Relaxed structures: BaMg2N2

The outermost plane of Ba on both faces of a (110) film of BaMg2N2 was replaced by Ca, Sr or Pb. The film has 20 atoms in its cell. They relaxed, at the in-plane lattice that an earlier step gave it.

A (110) film of BaMg2N2, about 11 Å thick (on the ordered crystal's own axes), relaxed in PBE (VASP):
20
Lattice="6.3139 0 0 -1.5837 5.4615 0 0 0 22.2263" pbc="T T F"
Ba 3.11 4.299 6.406
N 4.173 1.442 6.888
Mg -0.359 2.313 7.268
Mg 2.348 0.754 7.389
N 0.423 4.198 7.527
N 0.882 1.42 8.746
Mg -1.069 4.88 8.885
Mg 1.635 3.299 9.011
N 3.454 4.104 9.491
Ba 4.44 1.389 9.887
Ba 3.457 4.069 12.339
N 4.444 1.354 12.735
Mg -0.051 2.159 13.215
Mg 2.653 0.578 13.341
N 0.702 4.039 13.48
N 1.161 1.26 14.699
Mg -0.765 4.704 14.837
Mg 1.943 3.145 14.958
N 3.725 4.016 15.338
Ba 4.787 1.159 15.82

A (110) film of BaMg2N2, about 11 Å thick (on the ordered crystal's own axes), with Ca for the outermost Ba, relaxed in PBE (VASP):
20
Lattice="6.3139 0 0 -1.5837 5.4615 0 0 0 22.4146" pbc="T T F"
Ca 2.864 4.475 7.007
N 4.164 1.313 7.152
Mg -0.438 2.363 7.379
Mg 2.246 0.815 7.484
N 0.44 4.225 7.698
N 0.79 1.428 8.889
Mg -1.098 4.887 8.988
Mg 1.537 3.272 9.22
N 3.393 4.107 9.478
Ba 4.376 1.375 9.968
Ba 3.522 4.083 12.446
N 4.505 1.351 12.937
Mg 0.046 2.186 13.195
Mg 2.682 0.571 13.427
N 0.793 4.03 13.525
N 1.144 1.233 14.716
Mg -0.662 4.643 14.931
Mg 2.022 3.095 15.035
N 3.733 4.145 15.262
Ca 5.034 0.983 15.408

A (110) film of BaMg2N2, about 11 Å thick (on the ordered crystal's own axes), with Sr for the outermost Ba, relaxed in PBE (VASP):
20
Lattice="6.3139 0 0 -1.5837 5.4615 0 0 0 22.4146" pbc="T T F"
Sr 3.045 4.339 6.808
N 4.152 1.45 7.071
Mg -0.379 2.348 7.373
Mg 2.303 0.78 7.478
N 0.452 4.213 7.687
N 0.842 1.42 8.873
Mg -1.047 4.881 9.031
Mg 1.593 3.277 9.191
N 3.441 4.106 9.532
Ba 4.413 1.379 9.96
Ba 3.485 4.08 12.455
N 4.457 1.352 12.882
Mg -0.01 2.181 13.223
Mg 2.63 0.577 13.384
N 0.742 4.038 13.541
N 1.132 1.245 14.727
Mg -0.719 4.678 14.936
Mg 1.963 3.11 15.042
N 3.745 4.008 15.344
Sr 4.853 1.119 15.606
